Relaxed structures: amorphous In31Sn29Zn21Hf19 oxide

A learned potential made each cell by melting and quenching, and DFT then relaxed it at 0 K.

A cell of the glass, with its volume free (Hf7In12O62Sn11Zn8), relaxed in r2SCAN+rVV10:
100
Lattice="10.9027 0 0 0 10.9027 0 0 0 10.9027" pbc="T T T"
O 7.787 6.387 0.296
Zn 4.526 7.111 0.346
O 2.704 8.184 0.478
Hf 3.969 3.821 0.623
In 10.402 10.67 0.565
Hf 7.706 4.378 0.683
In 6.546 1.042 1.167
Zn 2.86 1.123 1.239
Sn 0.326 3.347 1.198
O 8.073 2.45 1.334
O 2.284 2.933 1.317
Hf 7.401 8.57 1.271
O 8.517 10.515 1.538
O 5.745 7.46 1.746
O 4.805 2.159 1.755
O 9.546 4.546 1.796
In 10.51 6.535 1.875
O 10.83 1.522 1.989
O 0.595 9.525 2.029
O 6.071 10.07 1.972
O 1.053 4.859 2.337
O 8.864 7.787 2.368
In 2.674 8.766 2.431
O 4.305 4.682 2.551
O 2.821 0.021 2.718
O 6.89 4.502 2.751
In 8.901 1.336 2.983
Zn 5.693 6.155 3.081
O 6.707 1.411 3.452
Sn 5.46 3.092 3.511
O 2.617 6.8 3.468
Sn 2.559 4.783 3.612
Sn 1.032 10.814 3.646
O 4.361 9.032 3.734
In 8.836 4.612 3.875
Hf 5.854 10.332 3.95
O 10.355 6.405 4.016
O 10 10.853 4.181
O 9.528 2.805 4.486
In 8.788 7.766 4.513
O 7.03 8.82 4.51
O 1.782 9.095 4.525
O 3.67 3.205 4.58
O 4.937 6.306 4.88
O 7.823 5.958 5.013
Zn 0.71 7.491 5.039
O 1.53 1.31 5.062
Hf 3.584 7.827 5.129
O 4.841 0.8 5.249
O 1.35 4.557 5.224
O 6.436 3.528 5.348
O 7.415 0.134 5.589
In 0.214 2.839 5.915
O 10.169 8.571 6.024
Sn 3.222 1.646 6.193
O 2.136 6.93 6.232
In 9.475 10.74 6.151
Sn 6.477 1.732 6.291
Hf 6.279 5.628 6.294
O 4.575 8.778 6.52
Zn 6.77 9.158 6.531
Sn 2.347 5.078 6.955
O 10.437 1.307 7.239
O 6.857 7.345 7.153
O 2.091 3.057 7.257
O 4.303 5.164 7.279
O 4.933 2.237 7.443
O 10.172 3.907 7.562
O 8.632 9.74 7.782
O 2.826 0.569 7.886
O 7.72 1.729 7.868
O 5.982 10.243 8.031
O 6.842 4.867 8.086
In 10.217 8.433 8.169
O 9.378 6.641 8.55
Sn 4.539 8.819 8.484
O 1.358 5.604 8.561
Hf 9.406 2.356 8.711
O 2.569 8.237 8.69
In 5.164 3.905 8.759
Zn 4.556 0.915 9.045
Zn 1.921 2.027 9.101
Sn 10.448 5.096 9.225
In 7.338 6.778 9.17
Sn 7.574 10.704 9.212
O 5.325 7.345 9.51
O 3.698 2.7 9.818
O 9.29 0.724 9.907
O 8.814 4.008 9.903
O 0.149 9.237 9.869
O 0.323 3.123 10.044
Sn 2.126 9.658 10.026
O 4.087 10.136 10.001
O 6.287 1.055 10.069
Zn 2.028 6.664 10.087
O 7.638 8.946 10.221
O 1.586 0.57 10.666
O 5.882 4.073 10.79
O 3.438 5.556 10.811
O 0.246 6.11 10.867

A cell of the glass, with its volume free (Hf7In12O62Sn11Zn8), relaxed in r2SCAN+rVV10:
100
Lattice="10.8416 0 0 0 10.8416 0 0 0 10.8416" pbc="T T T"
Sn 2.084 8.109 0.193
O 7.509 0.843 0.302
O 4.014 1.274 0.272
O 10.731 0.509 0.744
In 10.003 6.577 0.842
O 6.159 9.202 0.874
Hf 1.981 1.094 1.098
In 2.069 4.805 1.077
O 9.146 4.723 1.294
O 7.04 3.2 1.416
O 0.346 8.299 1.406
O 1.234 2.971 1.821
O 8.178 7.305 1.821
O 2.828 7.251 1.912
O 5.606 5.981 2.006
Sn 7.785 1.438 2.202
Zn 10.381 10.009 2.192
Hf 7.347 5.018 2.307
O 0.495 5.753 2.373
O 1.434 10.539 2.477
Zn 10.348 3.899 2.641
Hf 7.022 8.701 2.613
O 8.471 10.257 2.567
O 3.382 4.632 2.714
O 3.357 1.467 2.924
O 9.263 2.302 3.178
Sn 1.245 7.454 3.239
O 6.383 0.687 3.431
Sn 4.213 6.358 3.439
O 5.232 8.165 3.541
In 2.183 3.242 3.779
O 6.421 3.746 3.83
O 8.278 5.628 4.078
Sn 2.552 10.802 4.105
O 10.563 8.294 4.258
O 2.425 8.847 4.272
In 5.085 2.109 4.371
O 0.289 3.963 4.512
O 2.478 6.364 4.565
O 7.626 8.525 4.6
O 1.38 1.372 4.846
In 7.532 10.664 5.039
In 10.144 2.139 5.182
O 3.588 3.29 5.334
O 5.322 6.033 5.271
O 4.036 0.365 5.371
In 9.17 7.196 5.378
O 9.447 0.235 5.46
Sn 7.168 4.625 5.476
Zn 5.766 8.052 5.45
Zn 10.644 9.698 5.88
O 6.277 1.239 6.145
In 2.326 7.818 6.146
O 8.436 3.102 6.168
Zn 0.414 4.633 6.338
Zn 2.393 2.084 6.548
O 0.382 6.654 6.529
O 4.273 8.769 6.708
O 6.611 9.618 6.687
O 1.494 9.669 6.732
O 5.949 3.767 6.799
O 7.993 6.014 6.752
O 0.519 2.63 6.854
In 4.161 4.849 6.852
O 9.459 8.561 7.043
Hf 4.898 10.827 7.174
O 3.145 6.573 7.595
Hf 7.209 2.345 7.674
O 3.033 3.468 7.942
O 3.053 0.732 8.008
Sn 8.042 9.389 8.09
O 8.037 0.571 8.338
O 0.11 4.723 8.293
Hf 4.696 7.755 8.462
O 5.436 5.806 8.565
Sn 0.286 6.625 8.591
Sn 1.613 10.299 8.65
O 10.76 0.395 8.69
O 5.462 1.613 8.711
Sn 7.534 5.86 8.721
O 6.844 7.846 8.741
In 0.304 2.759 8.857
O 7.603 3.89 8.933
O 5.004 9.755 8.974
O 1.232 8.323 9.116
Sn 3.696 2.448 9.484
O 9.338 6.634 9.557
O 9.521 2.455 10.024
O 8.71 9.342 9.999
O 1.781 2.104 10.12
Hf 9.36 0.465 10.189
O 3.87 7.455 10.269
In 5.604 0.052 10.619
O 1.134 6.222 10.565
O 2.28 10.106 10.618
Zn 8.214 3.594 10.741
O 3.671 4.174 10.652
O 7.06 5.912 10.749
In 5 5.686 10.803
Zn 7.442 8.007 10.766

A cell of the glass, with its volume free (Hf8In12O64Sn11Zn8), relaxed in r2SCAN+rVV10:
103
Lattice="10.8929 0 0 0 10.8929 0 0 0 10.8929" pbc="T T T"
Hf 4.002 3.319 0.017
O 1.117 6.025 0.106
O 8.49 2.745 0.2
Sn 10.286 7.137 0.161
O 2.673 10.724 0.381
In 6.387 0.338 0.483
O 2.759 8.288 0.461
O 4.938 1.738 0.68
O 8.007 7.913 0.676
Sn 3.208 6.408 0.905
Zn 9.686 10.276 0.917
O 5.285 7.076 1.076
O 0.099 8.827 1.097
O 0.49 0.491 1.437
O 7.421 5.037 1.418
O 4.201 4.657 1.544
O 8.207 0.384 1.643
O 0.049 3.289 1.568
Hf 1.89 9.512 1.924
O 2.911 2.591 2.012
O 9.765 6.439 1.973
In 8.354 2.536 2.341
Zn 5.113 8.726 2.269
Hf 7.785 6.824 2.429
Zn 5.845 4.508 2.491
O 2.065 5.987 2.542
O 5.634 10.642 2.502
Hf 1.144 1.912 2.72
In 4.443 1.381 2.849
In 0.102 5.083 2.914
O 3.36 8.412 2.946
O 6.321 2.701 2.968
O 2.458 0.271 3.229
Zn 2.963 4.208 3.182
O 6.807 8.427 3.305
In 7.476 10.472 3.497
O 9.286 3.877 3.83
O 1.227 3.572 3.95
O 6.499 5.705 3.897
O 1.117 8.908 4.04
O 9.267 9.697 4.184
O 8.817 6.923 4.284
O 0.194 1.097 4.379
O 8.148 1.359 4.439
In 2.5 7.111 4.365
O 3.719 5.277 4.506
O 0.496 6.195 4.739
O 4.582 1.753 4.923
Zn 6.498 2.228 5.022
Zn 10.551 2.839 5.016
Hf 10.295 8.203 5.1
Hf 1.693 10.668 5.14
In 8.181 5.078 5.161
Zn 7.392 8.276 5.233
Zn 9.483 0.255 5.602
Sn 5.213 5.653 5.669
O 3.464 10.021 5.856
O 6.53 4.034 6.026
O 6.388 9.911 6.014
O 3.581 7.105 6.298
O 0.197 9.995 6.296
O 2.151 1.356 6.445
O 6.371 7.095 6.401
O 8.867 8.563 6.533
Sn 4.133 0.92 6.733
O 0.127 3.54 6.664
Sn 0.262 5.525 6.688
O 0.466 7.489 6.797
O 9.16 5.616 6.907
In 4.844 8.686 6.873
O 6.127 1.517 7.082
O 8.837 0.674 7.423
O 4.694 5.029 7.542
In 1.805 2.88 7.836
Sn 7.068 10.639 7.783
Hf 5.871 3.38 7.987
O 1.759 5.062 7.968
In 8.394 7.245 8.048
O 3.948 2.501 8.136
In 0.492 9.081 8.183
O 4.637 10.413 8.235
Sn 3.305 6.34 8.359
O 7.902 3.389 8.561
O 2.298 8.095 8.711
O 7.194 8.88 8.77
O 4.724 7.747 8.94
O 1.772 10.636 8.907
Sn 8.956 1.737 9.224
O 10.881 2.481 9.213
O 10.003 7.991 9.285
O 7.108 6.193 9.392
O 7.191 0.754 9.532
Sn 3.457 9.478 9.767
O 10.065 0.188 10.027
O 5.77 3.766 9.981
O 3.503 5.339 10.103
O 2.155 2.714 10.215
O 9.585 5.333 10.18
Sn 6.305 7.827 10.324
Hf 1.076 0.888 10.374
Sn 7.725 4.506 10.366
In 0.383 4.13 10.543
O 5.284 9.536 10.86

A cell of the glass, with its volume free (Hf7In12O62Sn11Zn8), relaxed in r2SCAN+rVV10:
100
Lattice="10.824 0 0 0 10.824 0 0 0 10.824" pbc="T T T"
O 0.339 2.889 0.034
O 0.402 5.55 0.026
O 7.544 9.772 0.141
O 2.452 0.611 0.203
O 8.55 7.318 0.269
O 7.814 1.529 0.354
Hf 4.424 5.408 0.378
O 0.373 8.453 0.564
O 4.815 9.425 0.635
Sn 9.367 9.19 0.933
In 0.57 0.901 1.004
O 8.611 4.033 1.011
O 3.21 6.933 1.039
In 3.56 2.324 1.077
Sn 6.189 0.111 1.186
O 5.963 6.692 1.199
Hf 1.284 6.892 1.371
Hf 0.124 4.05 1.694
O 4.496 4.103 1.92
In 7.923 5.869 1.899
O 9.408 0.42 2.041
Sn 8.306 2.277 2.24
Zn 4.75 8.126 2.159
O 1.769 2.362 2.319
O 1.691 5.036 2.345
O 10.088 5.975 2.457
O 6.597 1.398 2.687
O 6.076 9.628 2.818
O 1.056 10.551 2.816
O 4.197 1.158 2.916
O 9.501 8.767 2.938
O 10.089 2.795 3.017
O 1.319 7.558 3.278
O 7.736 3.888 3.507
In 3.399 5.02 3.456
Sn 2.403 0.849 3.676
O 7.502 6.827 3.664
Zn 10.173 10.684 3.747
O 4.061 7.137 3.776
In 7.688 8.912 4.048
Sn 10.27 7.164 4.187
O 3.494 9.954 4.323
Hf 5.556 0.265 4.402
O 7.58 0.084 4.73
Zn 9.607 3.742 4.668
O 5.012 4.725 4.711
Sn 2.597 8.208 4.727
In 5.875 6.636 5.046
Sn 6.669 3.675 5.184
O 2.443 5.241 5.345
O 10.302 5.5 5.295
O 5.55 2.086 5.362
O 6.085 8.634 5.387
O 9.053 8.187 5.535
O 10.34 0.18 5.621
O 2.338 1.151 5.646
O 0.754 8.111 5.605
O 0.274 3.035 5.802
O 8.345 2.851 6.001
Zn 8.536 0.919 6.183
O 7.053 5.31 6.318
Zn 3.873 4.703 6.498
Hf 0.909 4.79 6.546
O 5.328 10.761 6.484
O 3.14 8.583 6.632
Zn 3.331 10.496 6.674
Sn 10.274 9.219 6.796
O 4.77 6.5 6.97
Hf 0.843 1.495 7.05
In 6.584 9.151 7.3
In 5.251 1.734 7.611
O 5.099 3.795 7.596
O 8.443 10.157 7.557
Zn 9.083 3.523 7.695
O 0.814 10.384 7.784
O 1.719 3.175 7.87
O 9.926 1.81 8.116
O 2.166 5.791 8.129
Hf 6.16 5.493 8.23
Sn 3.382 7.416 8.219
O 3.475 0.788 8.304
O 10.528 4.889 8.26
O 10.366 8.036 8.441
O 7.126 1.842 8.548
O 7.252 7.324 8.516
O 8.055 4.733 8.841
O 5.294 9.302 8.911
In 9.307 6.462 9.23
In 8.653 0.568 9.293
Sn 1.303 4.249 9.524
O 4.729 6.616 9.486
O 2.626 8.793 9.475
Zn 0.733 9.252 9.498
Sn 3.805 10.425 9.924
O 5.858 4.537 10.117
In 7.359 3.238 10.175
In 6.343 8.048 10.358
O 10.208 10.544 10.395
O 3.008 4.042 10.536
O 5.043 1.205 10.762

A cell of the glass, with its volume free (Hf7In12O62Sn11Zn8), relaxed in r2SCAN+rVV10:
100
Lattice="10.7608 0 0 0 10.7608 0 0 0 10.7608" pbc="T T T"
Sn 3.392 2.379 0.059
O 8.627 6.817 0.133
O 8.254 9.548 0.075
In 8.621 1.98 0.158
Zn 0.692 0.836 0.32
Hf 1.39 5.534 0.611
Sn 6.528 10.565 0.642
O 3.293 6.298 0.69
Hf 9.904 8.588 0.709
O 4.621 0.839 0.883
O 7.724 3.906 1.137
O 0.654 7.333 1.144
O 4.58 3.605 1.189
O 0.002 4.497 1.531
O 2.114 1.753 1.558
O 10.143 1.871 1.567
O 0.242 10.084 1.651
O 7.408 1.214 1.751
O 3.391 9.27 1.777
Zn 7.604 6.987 1.855
O 5.716 6.791 1.967
Sn 4.193 5.428 2.22
Zn 1.713 8.542 2.268
In 6.207 2.765 2.42
O 6.38 9.551 2.425
O 8.992 8.343 2.548
Zn 1.462 3.299 2.656
O 2.224 5.074 2.657
In 9.321 3.872 2.781
In 3.373 0.747 2.958
Sn 4.959 8.345 3.148
Sn 10.606 0.773 3.186
O 8.566 5.858 3.177
O 5.275 4.418 3.571
Zn 7.892 9.812 3.617
O 3.664 6.898 3.694
O 5.201 1.556 3.912
O 2.769 2.615 4.014
O 0.03 2.677 4.05
O 7.699 3.341 3.996
O 1.014 7.95 4.014
O 1.489 0.11 4.095
O 8.901 0.582 4.096
Sn 9.801 7.242 4.129
O 4.02 9.847 4.224
In 6.878 5.426 4.51
O 6.278 7.55 4.551
In 2.06 6.078 4.817
O 10.73 5.656 5.026
O 9.135 8.808 5.144
In 4.343 3.371 5.218
In 2.01 9.327 5.402
O 6.736 10.013 5.397
In 8.219 1.94 5.544
Zn 1.473 2.721 5.484
Sn 5.103 0.317 5.569
O 8.259 6.424 5.752
O 2.619 4.436 6.116
Hf 7.441 8.319 6.138
O 5.801 4.632 6.165
O 3.752 1.654 6.323
O 6.378 1.672 6.507
O 2.435 7.507 6.517
O 9.052 3.531 6.689
O 3.693 9.926 6.686
Hf 9.695 5.557 6.926
O 9.488 0.982 7.02
O 10.487 7.329 7.338
O 1.389 2.203 7.443
Zn 4.167 8.134 7.351
O 1.144 9.95 7.422
O 5.991 7.537 7.499
O 0.389 4.476 7.828
Hf 2.822 0.709 7.885
Sn 5.995 5.456 7.948
O 8.237 9.117 7.938
Hf 10.222 2.641 8.084
Sn 9.933 10.177 8.187
Hf 2.4 4.395 8.298
O 4.008 5.641 8.345
O 8.122 5.849 8.296
Sn 1.328 7.838 8.346
In 5.846 1.928 8.504
O 4.577 0.278 8.79
O 3.756 2.741 8.798
O 6.514 3.828 9.046
O 3.152 8.361 9.134
O 1.54 6.103 9.349
O 10.175 0.988 9.522
In 7.281 8.07 9.502
O 0.013 8.907 9.59
O 9.3 3.549 9.679
O 7.121 1.024 9.842
O 2.277 0.654 9.932
O 6.181 6.276 9.914
Zn 4.283 6.845 9.979
Sn 7.906 4.961 10.168
O 2.003 3.792 10.299
O 5.626 9.004 10.46
In 3.711 9.884 10.503

A cell of the glass, with its volume free (Hf7In12O62Sn11Zn8), relaxed in r2SCAN+rVV10:
100
Lattice="10.8532 0 0 0 10.8532 0 0 0 10.8532" pbc="T T T"
O 3.407 2.827 0.118
In 10.005 5.004 0.065
O 0.304 8.485 0.086
O 2.952 8.827 0.446
O 4.675 0.472 0.743
O 8.165 9.533 0.678
O 6.223 3.099 0.764
O 8.81 6.569 0.769
Zn 6.658 10.756 0.792
Hf 0.021 1.833 0.858
O 3.875 6.023 1.027
Zn 1.476 7.353 1.128
O 9.476 3.352 1.19
O 1.019 5.338 1.166
In 5.851 5.069 1.419
In 10.14 9.581 1.507
Sn 3.29 10.343 1.786
O 9.708 0.664 1.915
O 6.618 7.601 2.076
O 1.343 10.437 2.371
O 6.658 0.806 2.475
In 5.102 2.181 2.522
O 1.009 2.446 2.464
O 4.458 4.139 2.771
Zn 8.31 1.57 2.857
Sn 3.183 5.698 2.933
In 8.473 6.722 2.88
O 1.98 7.316 2.979
O 3.392 1.118 3.094
O 7.236 5.024 3.113
In 10.802 4.097 3.196
O 9.716 8.467 3.219
O 4.125 9.248 3.215
Hf 5.772 8.283 3.799
Sn 1.517 1.025 3.886
O 9.081 2.975 3.937
O 10.074 5.872 3.863
O 4.649 6.521 4.028
O 1.888 4.696 4.06
Zn 0.431 7.351 4.197
Zn 8.883 9.686 4.449
O 6.155 2.463 4.533
O 6.827 9.746 4.566
O 8.503 0.685 4.715
Sn 7.395 4.036 4.845
O 10.821 0.152 4.926
Zn 3.107 9.094 4.937
O 0.792 2.597 5.129
O 6.99 7.172 5.184
O 2.477 0.061 5.452
Sn 6.648 0.711 5.467
O 1.438 8.285 5.662
Hf 9.677 1.965 5.811
O 4.658 8.398 5.898
Sn 1.894 4.155 5.976
Hf 5.046 6.362 6.037
O 8.971 3.944 6.103
O 9.464 8.713 6.125
O 4.973 0.278 6.371
O 6.205 4.71 6.355
O 3.208 5.694 6.435
Sn 0.334 9.795 6.544
O 0.589 5.491 6.682
O 7.731 1.735 6.879
Sn 3.292 1.061 7.028
Hf 7.831 7.908 6.963
O 2.918 2.959 7.142
O 7.071 9.806 7.416
O 9.971 0.381 7.455
O 10.695 2.936 7.506
O 8.35 6.068 7.513
In 1.916 6.991 7.585
Sn 9.837 4.78 7.744
O 5.913 6.947 7.81
O 1.594 0.264 7.879
In 5.091 9.476 7.954
O 0.597 8.611 8.217
In 8.079 0.449 8.514
Hf 6.676 5.036 8.515
O 3.295 8.549 8.456
O 4.112 0.568 8.821
Sn 0.292 1.565 8.841
O 5.525 3.522 8.881
O 8.359 8.177 9.054
O 10.717 5.889 9.198
O 8.422 4.198 9.322
O 2.735 6.102 9.351
Zn 10.158 7.744 9.428
In 1.889 9.647 9.636
O 9.428 1.412 9.938
O 6.781 1.067 10.003
O 5.702 8.795 10.046
Sn 4.95 2.009 10.079
O 0.653 3.187 10.128
In 4.211 7.334 10.187
O 6.231 6.033 10.348
O 1.027 0.496 10.486
In 2.363 4.48 10.555
Zn 7.952 2.708 10.671
Hf 7.374 7.88 10.782
